Relaxed structures: PtSb on amorphous SiO2

The learned potential PET-MAD made the oxide and the electrode by melting and quenching. DFT then relaxed the atoms toward forces of 0.1 eV/Å.

A periodic stack of oxide and electrode (O68Pt28Sb27Si34), relaxed in r2SCAN:
157
Lattice="10.5 0 0 0 10.5 0 0 0 26.2487" pbc="T T T"
Si 5.949 1.25 0.062
Si 2.797 7.503 0.139
O 7.083 7.848 0.223
O 2.32 5.954 0.267
O 9.565 9.031 0.346
O 4.508 1.872 0.406
Si 5.621 8.61 0.365
O 8.848 3.385 0.586
Si 3.33 2.743 1.083
Si 8.472 8.105 1.067
O 7.018 1.571 1.224
O 2.395 8.47 1.383
O 9.287 6.784 1.607
Si 8.366 2.292 1.758
O 2.292 1.82 1.904
O 5.262 8.777 1.927
O 9.474 1.144 2.131
O 3.985 3.816 2.122
O 7.937 8.872 2.378
Si 2.141 9.055 2.898
O 0.56 9.551 2.906
Si 6.436 8.954 2.985
Si 9.59 6.396 3.146
O 7.967 2.959 3.198
Si 10.134 0.326 3.403
O 2.919 10.396 3.448
Si 2.284 1.417 3.474
O 0.302 5.337 3.596
Si 4.096 3.809 3.749
O 6.393 10.387 3.7
O 8.214 5.874 3.834
O 2.739 7.842 3.822
O 6.232 7.723 3.981
O 0.765 1.326 4.054
O 5.58 3.405 4.219
O 10.202 7.507 4.237
O 3.109 2.589 4.26
O 3.762 5.314 4.289
O 8.964 10.44 4.498
Si 7.094 2.985 4.581
Si 3.3 6.759 4.902
Si 7.39 0.044 4.982
Si 0.425 6.231 5.028
O 7.148 1.581 5.426
Si 8.186 5.598 5.449
O 7.684 4.08 5.621
Si 6.149 7.801 5.583
O 1.883 6.395 5.702
O 4.538 7.404 5.806
O 9.729 5.712 6.032
O 6.821 9.298 5.955
O 7.152 6.65 6.158
Sb 1.938 2.738 7.89
Sb 0.634 0.227 8.121
Sb 6.156 4.796 8.849
Sb 10.014 7.803 8.903
Sb 3.862 9.117 9.041
Sb 9.902 4.343 9.103
Sb 7.635 0.888 9.237
Pt 2.819 0.936 9.633
Sb 2.783 6.094 9.652
Pt 5.351 6.996 10.117
Pt 7.831 3.263 10.171
Pt 8.226 6.268 10.225
Pt 9.674 10.074 10.275
Sb 4.438 2.912 10.383
Pt 1.855 3.657 10.403
Pt 5.438 0.254 10.485
Pt 1.552 8.428 10.479
Sb 7.271 8.699 11.015
Sb 0.905 1.315 11.513
Pt 10.011 4.26 11.804
Sb 10.342 6.935 12.018
Pt 8.823 1.605 12.056
Sb 3.794 7.61 12.166
Pt 6.134 2.497 12.349
Pt 2.867 10.072 12.297
Sb 7.429 4.864 12.437
Pt 2.142 5.5 12.434
Sb 5.367 0.074 13.213
Sb 4.355 4.165 13.619
Pt 5.646 6.519 13.649
Pt 7.196 8.752 13.626
Sb 9.495 10.239 13.8
Sb 1.017 3.66 14.046
Pt 1.372 1.06 14.169
Pt 8.923 3.333 14.2
Pt 9.565 7.652 14.447
Pt 7.315 1.179 14.646
Sb 1.96 6.863 14.936
Pt 7.864 5.711 15.016
Pt 3.591 10.235 15.168
Pt 3.086 2.76 15.697
Pt 6.239 3.616 15.725
Sb 5.027 8.081 15.707
Pt 1.032 9.245 15.681
Pt 0.005 5.302 15.949
Pt 4.148 5.601 16.009
Pt 9.809 1.09 16.105
Sb 5.25 1.316 16.438
Pt 7.581 8.022 16.365
Sb 8.793 3.462 16.863
Sb 1.728 0.917 17.085
Sb 7.726 10.441 17.119
Sb 10.086 7.62 17.202
Sb 2.158 4.589 17.354
Sb 6.5 5.687 17.363
O 3.887 9.724 20.006
O 3.875 2.082 20.196
O 5.168 4.568 20.238
O 8.398 0.446 20.356
O 5.535 7.326 20.366
O 10.485 9.128 20.503
Si 3.492 0.625 20.81
O 6.343 2.281 20.777
Si 5.056 8.851 20.773
O 6.163 10.055 20.845
Si 4.936 3.098 20.929
O 1.888 0.562 20.978
Si 7.05 0.894 21.163
Si 5.46 5.883 21.188
Si 9.15 9.787 21.212
Si 0.924 9.945 21.604
O 8.088 8.733 21.859
O 6.771 5.435 22.119
O 4.187 5.947 22.208
O 10.093 0.075 22.33
O 4.247 0.623 22.283
O 4.482 8.579 22.27
O 4.403 3.397 22.454
O 7.596 1.136 22.684
O 1.718 9.03 22.662
Si 4.644 9.856 23.246
Si 4.122 4.765 23.328
Si 7.475 8.635 23.383
O 6.227 9.692 23.669
Si 6.838 5.637 23.781
O 6.812 7.248 23.806
O 2.7 4.835 24.1
Si 7.943 1.632 24.181
O 8.934 2.91 24.178
O 8.852 8.779 24.204
Si 1.974 9.285 24.243
O 5.425 4.996 24.315
O 3.483 9.916 24.393
O 8.079 5.161 24.755
O 0.716 10.121 24.848
O 6.518 1.899 24.929
O 1.989 7.904 25.043
O 8.752 0.613 25.148
Si 9.656 9.79 25.171
Si 9.169 4.038 25.331
O 0.22 4.611 25.32
Si 1.86 4.738 25.511
O 4.397 7.712 26.043
O 5.788 10.145 26.13
O 2.427 3.398 26.185

A periodic stack of oxide and electrode (O68Pt28Sb27Si34), relaxed in r2SCAN:
157
Lattice="10.5 0 0 0 10.5 0 0 0 27.1843" pbc="T T T"
O 1.129 6.304 0.022
O 3.358 0.42 0.182
O 2.365 3.996 0.698
O 4.988 8.96 0.934
O 9.726 7.943 1.141
Si 6.382 8.17 1.074
Si 0.218 6.677 1.318
O 7.525 9.249 1.429
Si 3.956 10.103 1.412
O 9.895 5.294 1.55
O 1.383 1.732 1.981
O 2.695 9.293 2.039
O 9.757 10.48 2.022
Si 2.129 3.197 2.112
Si 8.989 9.056 2.079
O 6.228 7.022 2.245
O 4.69 0.706 2.352
O 9.58 2.696 2.462
O 1.145 7.151 2.578
Si 10.442 1.307 2.654
Si 10.061 4.226 2.763
O 3.507 2.953 2.914
O 3.671 6.963 2.938
O 1.163 4.11 3.049
Si 2.431 8.018 2.999
Si 5.156 7.351 3.411
Si 4.255 1.671 3.567
O 8.749 8.482 3.588
O 5.277 8.99 3.714
O 9.31 4.974 3.948
O 0.186 0.857 4.212
O 3.316 0.782 4.542
O 5.481 2.286 4.451
O 2.316 8.681 4.477
O 8.212 2.274 4.684
O 5.412 7.029 5.009
O 6.956 4.551 5.061
Si 6.762 2.912 5.166
Si 8.528 8.364 5.196
Si 8.479 5.161 5.3
Si 5.532 8.67 5.317
Si 2.895 9.938 5.344
O 8.553 6.771 5.634
Si 0.065 0.216 5.7
O 7.075 8.971 5.721
O 9.679 9.342 5.817
O 4.282 9.389 6.096
O 1.587 10.391 6.226
Si 8.751 2.507 6.255
O 9.216 4.096 6.351
O 9.851 1.384 6.626
O 7.149 2.508 6.752
Sb 1.977 8.292 8.92
Sb 9.112 5.705 9.125
Sb 5.549 0.697 9.331
Sb 2.458 1.3 9.481
Sb 5.887 7.206 9.594
Sb 9.456 2.799 10
Sb 5.656 4.048 10.078
Pt 4.139 8.945 10.153
Sb 9.326 9.738 10.342
Pt 0.345 7.026 10.476
Sb 2.206 5.241 10.801
Pt 8.126 7.431 10.972
Pt 1.542 9.847 11.009
Pt 7.197 1.968 11.187
Pt 1.287 2.846 11.237
Pt 4.188 2.217 11.332
Pt 7.953 4.628 11.298
Pt 6.606 9.766 11.328
Pt 4.58 6.164 11.685
Sb 4.032 10.339 12.383
Pt 10.102 8.396 12.725
Pt 8.625 0.247 12.832
Sb 0.559 1.053 12.937
Pt 5.87 3.89 12.94
Sb 9.712 5.767 12.893
Sb 6.435 7.52 13.027
Pt 1.532 4.702 13.411
Pt 2.07 9.313 13.769
Sb 3.53 3.062 13.88
Sb 3.006 6.87 13.883
Sb 7.024 1.843 14.135
Pt 5.955 9.935 14.178
Pt 8.394 6.989 14.815
Sb 9.348 9.56 15.113
Pt 1.951 1.305 15.192
Sb 6.982 4.81 15.242
Pt 0.653 7.521 15.278
Pt 5.176 7.536 15.342
Sb 0.227 3.264 15.603
Sb 3.76 9.851 15.909
Pt 1.809 5.219 16.111
Pt 8.29 2.724 16.429
Pt 5.743 1.069 16.479
Pt 3.605 3.067 16.634
Pt 7.159 9.046 16.573
Pt 4.954 5.39 16.88
Pt 10.379 0.61 17.01
Pt 2.978 7.596 17.096
Sb 8.601 7.029 17.483
Sb 0.622 8.552 17.708
Sb 2.324 1.155 17.895
Sb 6.016 3.244 17.973
Sb 7.982 0.545 18.084
Sb 5.385 7.667 18.17
Sb 2.763 4.968 18.443
O 10.394 3.326 19.939
O 4.565 1.037 21.017
O 2.113 2.364 21.022
O 8.194 4.479 20.985
O 5.707 5.842 20.951
Si 0.505 2.294 21.101
Si 9.797 4.313 21.131
O 10.263 8.487 21.15
O 0.033 0.742 21.153
O 10.403 5.808 21.414
Si 3.595 2.259 21.604
O 4.356 3.662 21.56
Si 7.197 5.59 21.625
O 8.074 6.946 21.726
Si 9.686 7.172 21.934
Si 10.421 9.878 22.021
Si 4.995 4.991 22.196
O 10.363 3.268 22.279
Si 4.591 0.364 22.521
O 3.875 9.418 22.646
O 1.249 9.712 22.943
O 9.047 9.872 22.92
O 6.472 4.888 22.951
O 3.569 1.558 23.092
O 3.874 5.631 23.138
O 5.991 0.424 23.328
O 9.857 7.515 23.542
Si 2.601 9.187 23.655
O 2.514 7.629 24.079
Si 8.927 8.746 24.118
O 10.206 1.66 24.427
O 7.493 8.038 24.373
Si 3.567 6.463 24.496
O 4.97 7.155 24.939
Si 6.121 0.557 24.956
O 2.92 10.033 24.983
O 7.606 1.118 25.332
Si 6.244 8.025 25.41
O 9.369 9.667 25.403
Si 9.21 0.811 25.463
O 4.84 1.409 25.491
O 2.933 5.449 25.606
O 5.881 9.589 25.586
O 2.132 1.917 25.677
Si 0.572 2.333 25.688
Si 3.329 0.846 25.829
O 0.665 3.951 25.901
Si 1.781 4.913 26.643
O 10.023 1.527 26.732
O 6.703 7.447 26.851

A periodic stack of oxide and electrode (O68Pt28Sb27Si34), relaxed in r2SCAN:
157
Lattice="10.5 0 0 0 10.5 0 0 0 27.4944" pbc="T T T"
Si 2.574 5.079 0.104
Si 1.117 9.274 0.349
O 0.218 1.828 0.503
Si 10.393 6.36 0.568
O 1.047 5.216 0.666
O 0.563 7.815 0.703
O 6.235 8.21 0.999
O 3.462 4.226 1.187
Si 3.609 2.591 1.279
O 9.219 6.312 1.669
O 1.164 10.194 1.682
Si 0.876 1.284 1.903
O 4.911 2.001 2.047
O 2.294 2.05 2.063
O 6.798 0.054 2.348
Si 6.496 8.93 2.404
Si 5.953 1.277 3.063
Si 8.875 6.883 3.135
O 7.765 8.107 3.086
O 4.995 8.842 3.07
O 10.369 1.504 3.159
O 6.802 2.47 3.761
O 10.338 7.205 3.832
O 8.312 5.61 3.958
Si 4.262 9.728 4.219
O 2.769 10.44 4.244
O 5.236 0.526 4.329
Si 10.06 1.956 4.706
O 10.086 3.595 4.688
O 4.2 4.533 5.107
Si 9.051 4.781 5.143
O 1.835 5.597 5.192
Si 0.596 6.677 5.19
Si 7.209 2.626 5.341
O 8.561 1.618 5.358
O 4.112 8.619 5.383
O 0.758 1.229 5.562
Si 2.287 0.658 5.663
O 1.274 8.025 5.773
O 3.269 1.927 5.937
O 7.817 4.038 5.867
O 9.907 5.881 5.993
Si 4.253 3.209 6.136
Si 3.175 5.401 6.13
O 5.787 2.596 6.196
Si 2.784 8.369 6.298
O 2.485 9.945 6.79
O 3.284 6.877 6.888
O 3.434 4.182 7.259
Sb 10.342 3.536 8.943
Sb 6.93 5.511 8.858
Sb 9.526 0.381 9.114
Sb 6.088 9.167 9.264
Sb 0.158 7.895 9.384
Pt 9.302 5.714 9.793
Sb 5.549 1.982 9.953
Pt 7.82 3.303 10.144
Pt 8.16 8.091 10.456
Sb 2.293 4.237 10.615
Pt 7.507 0.41 10.694
Pt 5.608 6.866 10.696
Sb 2.933 7.089 10.889
Sb 2.337 0.574 11.085
Pt 10.326 1.944 11.137
Pt 4.309 9.289 11.181
Pt 10.376 9.781 11.501
Sb 6.093 4.547 11.71
Pt 0.16 7.119 11.929
Pt 4.019 2.904 11.953
Pt 0.051 4.451 11.958
Pt 5.438 0.71 12.636
Pt 6.405 8.597 12.746
Sb 8.362 6.879 13.136
Sb 8.406 10.324 13.232
Pt 3.524 7.674 13.487
Pt 2.752 1.163 13.695
Sb 1.402 9.337 13.663
Sb 0.532 2.541 13.77
Pt 7.749 4.446 13.77
Sb 1.654 5.746 13.753
Sb 6.045 2.541 14.397
Pt 3.554 3.767 14.541
Sb 4.662 9.757 14.709
Pt 8.721 1.929 14.844
Sb 4.93 5.957 15.013
Pt 10.022 6.535 15.288
Pt 8.105 8.595 15.254
Pt 1.154 4.175 15.906
Pt 6.71 0.377 15.996
Pt 7.348 6.026 16.151
Pt 0.947 8.928 16.2
Pt 2.949 0.396 16.439
Sb 9.096 4.061 16.355
Pt 3.729 7.937 16.46
Sb 9.411 0.009 16.583
Pt 4.755 2.556 16.72
Pt 3.448 5.036 17.131
Sb 1.157 6.517 17.435
Sb 6.344 8.138 17.377
Sb 2.232 2.647 17.741
Sb 6.036 4.553 17.93
Sb 5.143 0.474 18.108
Sb 2.266 9.383 18.442
Sb 4.101 6.808 18.963
O 7.691 1.119 20.232
O 10.081 2.337 20.568
O 10.194 10.159 20.745
Si 9.236 0.98 20.888
O 0.216 7.435 21.021
O 0.813 4.694 21.272
Si 7.019 1.021 21.767
Si 10.495 3.351 21.76
Si 10.464 8.884 21.76
O 6.068 10.195 21.757
Si 0.806 6.199 21.932
O 8.556 0.992 22.387
O 2.281 6.668 22.446
O 9.183 3.918 22.563
O 9.063 8.783 22.556
O 6.19 2.099 22.689
O 1.296 9.069 22.723
O 4.008 8.659 22.775
O 0.787 2.422 22.853
Si 5.368 9.484 23.061
O 10.34 6.135 23.24
Si 2.54 8.091 23.213
O 6.585 8.547 23.63
Si 9.562 4.848 23.847
Si 8.179 8.872 23.89
O 4.962 0.222 24.046
Si 5.563 1.742 24.168
Si 0.677 2.533 24.479
O 8.26 10.307 24.607
O 4.492 2.823 24.699
O 8.26 5.299 24.681
O 0.146 4.045 24.757
O 2.529 7.85 24.826
O 8.837 7.849 24.925
O 2.095 2.085 25.08
O 10.16 1.596 25.293
O 6.652 1.684 25.361
Si 8.402 6.538 25.726
Si 3.313 2.819 25.813
Si 7.484 0.408 25.886
O 2.774 4.295 26.188
O 4.768 8.077 26.155
Si 3.195 7.886 26.313
O 7.03 6.901 26.469
O 6.643 9.686 26.476
O 9.635 6.146 26.668
Si 10.035 0.995 26.782
O 0.138 9.993 26.779
Si 6.179 8.214 26.895
O 8.451 0.926 27.062
O 3.699 2.079 27.216
O 3.035 6.574 27.244
O 2.573 9.119 27.159

A periodic stack of oxide and electrode (O68Pt28Sb27Si34), relaxed in r2SCAN:
157
Lattice="10.5 0 0 0 10.5 0 0 0 26.516" pbc="T T T"
Si 7.704 3.754 0.223
O 6.433 4.753 0.166
Si 4.901 5.186 0.482
O 3.034 1.814 0.733
O 0.476 2.588 0.687
O 9.067 4.498 0.68
O 8.986 9.326 1.108
O 7.478 2.553 1.296
O 1.062 5.112 1.268
O 4.749 6.576 1.311
Si 3.739 7.84 1.328
O 4.284 4.044 1.437
Si 10.424 3.959 1.369
Si 3.88 2.558 1.88
O 2.296 7.379 1.897
O 10.13 7.162 2.045
O 5.206 1.665 2.109
Si 1.057 6.415 2.239
O 4.345 9.01 2.259
Si 9.468 8.571 2.457
Si 6.692 2.059 2.625
O 10.133 3.758 2.959
O 2.897 2.717 3.153
O 0.123 9.29 3.336
O 7.537 0.889 3.414
O 8.134 8.495 3.365
O 6.462 3.232 3.738
O 7.375 5.976 3.717
O 1.072 5.844 3.768
Si 4.611 9.19 3.827
O 0.769 1.187 3.868
Si 7.199 7.532 4.235
O 5.047 0.19 4.263
Si 1.926 2.228 4.332
Si 0.219 4.547 4.264
O 5.701 8.097 4.303
O 3.205 9.065 4.629
Si 0.263 10.317 4.574
Si 7.963 0.734 5.007
O 1.217 3.515 5.024
O 9.476 5.004 5.197
Si 7.968 5.578 5.216
O 9.321 10.46 5.245
O 2.825 1.351 5.34
Si 6.68 3.101 5.346
O 8.057 2.258 5.559
O 7.815 7.136 5.731
Si 2.828 10.252 5.698
Si 5.343 0.587 5.835
O 1.239 9.922 5.836
O 5.47 2.214 5.998
O 6.923 4.571 5.951
O 6.855 10.495 5.966
O 4.16 10.33 6.691
Sb 0.626 7.292 8.32
Sb 9.184 3.965 8.523
Sb 2.154 2.546 8.641
Sb 3.533 6.075 8.82
Pt 1.151 4.811 9.243
Sb 7.529 8.044 9.608
Sb 5.354 1.642 9.755
Pt 10.419 1.98 9.864
Sb 6.482 4.832 9.852
Pt 9.48 6.258 10.09
Pt 2.389 8.265 10.119
Pt 3.934 3.804 10.169
Pt 5.117 7.642 10.61
Pt 7.721 2.575 10.732
Sb 8.742 0.146 10.793
Sb 1.514 0.11 10.879
Pt 2.802 5.97 11.592
Pt 3.631 1.338 11.766
Pt 7.392 6.398 11.848
Sb 0.57 7.342 11.813
Sb 9.226 4.334 12.026
Sb 4.736 9.53 12.401
Sb 6.1 2.203 12.804
Pt 10.256 9.727 12.801
Pt 4.101 3.878 13
Sb 5.107 6.277 12.963
Sb 7.998 8.287 13.647
Sb 2.266 2.193 13.997
Pt 6.593 10.467 14.039
Sb 1.847 5.473 14.129
Pt 10.487 3.477 14.265
Pt 8.403 5.447 14.274
Pt 10.403 7.385 14.446
Sb 9.176 1.189 14.46
Pt 4.112 8.062 14.524
Sb 1.742 9.252 14.641
Sb 5.122 4.169 15.395
Pt 6.903 2.191 15.594
Pt 6.313 6.596 15.693
Pt 2.308 0.748 16.249
Pt 10.331 5.44 16.271
Pt 8.205 8.561 16.252
Pt 3.416 6.064 16.41
Pt 5.587 9.392 16.491
Pt 2.979 3.382 16.602
Pt 10.03 0.127 16.676
Sb 7.878 4.568 16.709
Sb 0.442 2.825 16.947
Pt 2.971 8.664 17.015
Sb 4.69 1.287 17.137
Pt 0.183 8.101 17.09
Sb 7.61 0.367 17.554
Sb 5.166 7.313 17.971
Sb 1.523 6.112 18.155
Sb 1.34 10.031 18.544
O 5.148 3.776 19.524
O 2.843 1.99 20.481
O 7.718 3.014 20.499
O 0.046 2.98 20.607
Si 3.942 3.258 20.564
Si 6.281 3.776 20.762
O 2.641 4.281 20.792
O 9.186 0.788 21.015
Si 1.628 2.985 21.086
O 0.104 8.866 21.149
Si 9.09 2.41 21.185
O 6.6 5.285 21.279
O 8.787 6.722 21.416
O 5.123 3.079 21.741
Si 9.899 10.167 21.927
Si 9.744 7.823 22.098
Si 7.552 6.106 22.294
O 1.509 2.751 22.684
O 8.905 9.124 22.736
O 8.882 2.682 22.764
O 0.375 0.372 23.005
O 6.91 7.382 23.054
O 0.083 7.047 23.241
O 8.072 5.098 23.437
O 2.378 5.014 23.472
Si 1.425 3.787 23.905
Si 8.84 3.779 23.951
O 3.514 7.28 23.988
O 5.257 9.261 24.137
O 10.385 4.155 24.253
Si 6.572 8.262 24.368
O 1.305 8.949 24.525
Si 0.644 10.419 24.543
Si 2.906 5.946 24.664
Si 0.57 7.518 24.723
Si 4.383 8.179 25.003
O 8.044 3.204 25.237
O 2.1 3.316 25.282
O 7.623 9.044 25.268
O 1.605 0.87 25.369
O 1.55 6.454 25.418
O 5.732 7.293 25.389
O 9.763 10.4 25.373
O 3.966 5.278 25.671
O 9.806 7.743 25.693
Si 9.026 9.127 26.025
Si 1.774 2.142 26.325
O 3.584 8.506 26.364

A periodic stack of oxide and electrode (O68Pt28Sb27Si34), relaxed in r2SCAN:
157
Lattice="10.5 0 0 0 10.5 0 0 0 27.1657" pbc="T T T"
O 5.891 4.482 0.047
Si 0.911 6.147 0.218
O 1.538 1.856 0.419
Si 0.603 3.201 0.58
O 4.764 8.111 0.639
O 7.557 9.676 0.711
O 1.148 4.684 0.891
O 1.079 9.78 0.911
O 0.442 7.235 1.332
Si 5.803 5.194 1.481
O 7.045 6.306 1.625
O 4.314 5.798 1.7
O 10.018 2.964 1.775
Si 4.137 7.412 1.942
Si 1.167 8.55 1.972
O 6.57 0.9 2.233
O 2.674 8.021 2.243
Si 7.685 10.176 2.213
O 9.178 0.239 2.517
O 6.387 4.38 2.81
Si 7.524 5.588 3.042
O 9.049 5.074 3.092
Si 9.834 3.663 3.229
O 5.027 7.712 3.227
O 7.406 8.976 3.287
O 0.491 9.102 3.359
Si 5.755 1.154 3.581
Si 10.263 0.026 3.72
O 0.958 1.154 3.887
O 4.392 1.986 3.892
O 0.796 3.774 3.961
Si 6.354 7.984 4.079
O 5.339 10.173 4.094
O 8.967 2.728 4.215
O 7.206 6.595 4.264
O 6.812 1.692 4.669
Si 1.152 2.468 4.878
O 9.381 0.248 5.098
Si 3.949 1.823 5.485
Si 9.167 1.821 5.564
O 2.576 2.61 5.598
O 5.753 8.326 5.598
Si 5.213 9.855 5.695
O 3.821 0.227 5.947
O 0.107 2.319 6.119
Si 6.565 1.665 6.276
O 5.143 2.459 6.438
O 6.297 0.109 6.658
O 8.056 2.095 6.74
Sb 3.68 8.409 8.812
Sb 7.405 7.407 9.41
Sb 5.771 3.954 9.545
Sb 3.794 0.835 9.552
Sb 2.708 4.657 9.622
Sb 0.084 8.083 9.7
Sb 7.35 0.958 10.142
Pt 4.978 6.413 10.078
Pt 5.807 9.385 10.183
Sb 0.039 1.093 10.366
Pt 1.915 9.748 10.51
Pt 2.438 7.022 10.791
Pt 8.525 9.29 11.147
Pt 3.843 2.863 11.249
Pt 7.327 5.549 11.314
Pt 1.033 3.377 11.381
Pt 6.626 2.868 11.847
Pt 4.068 0.042 12.134
Sb 9.112 3.897 12.159
Sb 4.769 7.899 12.262
Pt 0.372 7.955 12.316
Pt 10.266 0.149 12.817
Sb 1.49 5.593 12.871
Sb 8.425 7.361 12.979
Sb 2.042 1.578 13.19
Sb 4.679 4.068 13.493
Sb 5.947 1.103 13.662
Pt 6.366 6.066 13.919
Pt 7.781 9.763 13.927
Pt 8.426 2.134 14.018
Pt 3.652 6.421 14.195
Sb 2.121 8.621 14.222
Pt 10.422 4.124 14.461
Pt 3.637 0.035 14.883
Pt 10.107 8.57 14.97
Sb 7.924 4.55 15.43
Sb 10.024 0.75 15.499
Pt 4.523 2.503 15.562
Sb 5.889 8.864 15.605
Pt 1.437 6.608 15.809
Pt 1.721 2.124 15.923
Pt 3.102 4.578 16.384
Pt 5.328 6.395 16.459
Pt 6.997 2.476 16.656
Pt 9.461 6.23 16.673
Pt 8.287 9.518 16.896
Pt 5.369 0.421 17.12
Sb 0.629 4.18 17.131
Sb 2.783 0.159 17.417
Sb 0.18 8.453 17.58
Sb 3.2 7.121 17.706
Sb 5.225 3.994 17.815
Sb 7.41 7.076 17.998
Sb 8.756 1.481 18.226
Sb 6.8 10.024 19.044
O 8.949 4.325 19.989
O 0.853 5.679 20.308
O 0.926 2.945 20.371
Si 0.015 4.283 20.576
O 2.089 0.508 21.288
O 2.118 8.14 21.334
Si 8.39 4.661 21.53
Si 1.555 6.572 21.524
Si 1.201 1.878 21.59
O 9.244 8.712 21.643
O 8.275 6.274 21.675
O 10.207 1.148 21.778
O 2.698 5.516 22.032
O 7.06 3.936 22.082
O 9.875 4.225 22.135
Si 1.997 9.592 22.147
Si 9.694 10.164 22.313
O 0.331 6.773 22.544
Si 9.295 7.276 22.454
O 1.989 2.895 22.687
O 4.497 3.696 22.911
Si 2.947 4.226 23.025
O 0.586 9.651 22.993
O 8.293 10.477 23.032
Si 6.06 3.409 23.276
O 3.067 9.777 23.344
O 6.402 1.821 23.518
O 8.849 7.193 24.003
Si 7.693 1.018 24.09
O 8.907 2.058 24.424
O 2.703 4.981 24.483
O 2.185 7.761 24.642
O 6.396 4.162 24.654
Si 2.65 9.334 24.854
Si 2.904 6.412 25.253
O 7.435 0.173 25.448
O 4.482 6.769 25.423
Si 9.015 6.858 25.576
O 1.62 10.358 25.613
O 4.007 9.364 25.719
O 6.45 8.355 25.834
Si 9.243 2.287 25.987
O 7.932 5.726 26.014
Si 7.071 4.359 26.104
O 10.413 6.234 26.112
Si 4.924 8.129 26.208
O 8.939 8.363 26.202
O 10.421 3.346 26.271
Si 7.639 9.319 26.332
O 9.852 0.878 26.622
O 7.903 3.024 26.563
O 2.383 6.424 26.785
Si 0.917 0.448 26.971

A periodic stack of oxide and electrode (O68Pt28Sb27Si34), relaxed in r2SCAN:
157
Lattice="10.5 0 0 0 10.5 0 0 0 25.0545" pbc="T T T"
Si 6.64 4.898 0.287
Si 3.899 6.04 0.419
O 9.04 2.659 0.478
O 3.04 4.697 0.79
Si 4.104 0.333 0.895
O 5.407 5.729 0.859
Si 0.402 7.19 0.926
O 5.448 9.888 0.862
O 8.036 10.044 0.942
O 0.686 5.601 1.033
O 9.282 7.34 0.97
O 3.448 7.345 1.231
O 2.818 9.92 1.231
O 0.986 2.92 1.264
O 7.821 5.036 1.397
Si 1.634 4.405 1.537
Si 10.001 2.413 1.756
O 4.209 1.49 2.043
Si 8.449 6.395 1.99
Si 2.714 8.527 2.03
O 1.152 8.058 2.096
O 9.865 0.848 2.273
Si 8.368 0.154 2.398
O 7.425 1.436 2.656
O 7.254 7.248 2.658
O 9.524 3.389 2.953
O 9.577 6.104 3.101
O 1.744 4.439 3.155
O 5.723 3.301 3.389
O 3.481 8.856 3.44
Si 4.525 2.133 3.512
O 8.022 9.572 3.584
O 3.499 6.351 3.857
Si 6.83 2.19 3.953
Si 7.361 8.123 4.01
O 3.159 2.542 4.281
Si 4.176 7.764 4.433
O 5.562 1.222 4.459
Si 1.944 3.596 4.526
Si 9.51 3.414 4.57
O 5.788 8.084 4.557
Si 9.715 6.36 4.679
O 8.092 2.615 4.916
O 0.528 2.868 4.952
O 0.779 6.783 4.964
O 8.491 7.425 5.013
Si 2.363 6.324 5.103
O 9.395 4.875 5.285
O 2.322 4.768 5.609
O 3.256 7.55 5.829
Sb 6.148 0.821 7.91
Sb 6.055 7.716 7.88
Sb 10.054 9.266 8.001
Sb 3.188 0.288 8.321
Sb 7.098 4.413 8.345
Sb 0.128 6.324 8.492
Sb 10.239 2.21 8.671
Sb 3.784 4.104 8.733
Pt 7.675 9.522 9.04
Pt 8.134 6.802 9.374
Pt 7.715 2.054 9.595
Pt 5.426 5.964 9.711
Pt 4.883 9.2 9.666
Pt 1.025 0.216 9.804
Pt 2.35 6.009 9.834
Pt 4.564 1.885 9.885
Pt 9.402 4.34 9.918
Pt 10.299 8.196 10.601
Sb 2.553 8.477 10.607
Sb 9.168 0.104 11.03
Sb 1.114 4.227 11.337
Pt 6.413 0.177 11.426
Pt 3.986 4.316 11.476
Pt 6.512 7.786 11.496
Pt 2.376 1.917 11.556
Sb 6.122 2.812 11.876
Sb 8.497 6.09 11.935
Sb 4.137 0.236 12.705
Sb 4.699 6.445 12.84
Pt 8.222 3.689 12.975
Sb 0.433 7.749 13.187
Pt 2.96 8.364 13.203
Pt 8.608 0.899 13.482
Sb 0.716 1.278 13.47
Pt 0.029 5.2 13.548
Sb 7.083 9.18 13.698
Pt 4.145 2.756 13.796
Sb 2.068 4.068 14.766
Sb 6.388 3.968 14.854
Pt 1.851 10.061 14.943
Pt 10.008 2.98 15.026
Pt 9.546 9.185 15.029
Pt 4.809 9.406 15.032
Pt 6.087 6.722 15.143
Pt 6.215 1.41 15.25
Pt 8.454 5.276 15.603
Sb 3.729 1.187 16.016
Pt 2.884 7.745 16.001
Pt 0.328 6.713 16.063
Sb 8.599 1.028 16.168
Sb 8.262 7.591 16.746
Sb 0.844 9.063 17.125
Sb 2.487 5.463 17.203
Sb 5.144 8.114 17.216
Sb 10.184 4.304 17.265
O 7.62 9.943 19.258
O 9.472 1.338 19.556
O 1.839 1.639 19.709
O 6.804 7.034 19.748
O 4.468 2.342 19.941
O 7.027 2.11 19.961
Si 8.01 0.827 20.104
Si 7.16 8.588 20.112
O 1.41 5.503 20.278
Si 0.329 1.69 20.365
O 5.916 4.549 20.404
Si 5.81 2.937 20.648
Si 3.118 1.93 20.717
O 0.16 3.197 21.013
Si 6.574 5.931 20.969
O 6.086 9.273 21.19
O 8.306 8.441 21.318
Si 1.38 4.22 21.353
O 0.411 0.516 21.452
O 2.677 3.272 21.532
Si 1.698 6.539 21.542
O 3.201 7.089 21.453
O 8.005 5.47 21.605
O 7.985 0.457 21.717
O 3.449 0.712 21.739
O 0.758 7.802 21.881
O 5.654 6.721 22.063
Si 7.4 9.499 22.203
O 5.659 2.664 22.262
O 1.442 5.288 22.607
Si 4.269 7.36 22.64
Si 0.367 0.322 23.032
O 8.037 2.721 23.102
Si 8.575 5.586 23.122
O 4.1 8.944 23.078
Si 3.357 10.405 23.146
O 9.243 7.008 23.329
Si 10.438 8.043 23.265
O 9.873 9.576 23.371
O 1.791 10.256 23.505
O 10.493 1.771 23.647
Si 6.533 2.472 23.611
O 9.664 4.459 23.617
O 7.066 9.139 23.738
O 3.869 6.433 23.908
Si 9.375 2.899 23.967
O 7.249 5.583 24.028
O 6.55 1.017 24.255
O 3.912 0.812 24.398
O 0.898 7.751 24.546
O 6.139 3.438 24.859
Si 6.773 10.124 25.003
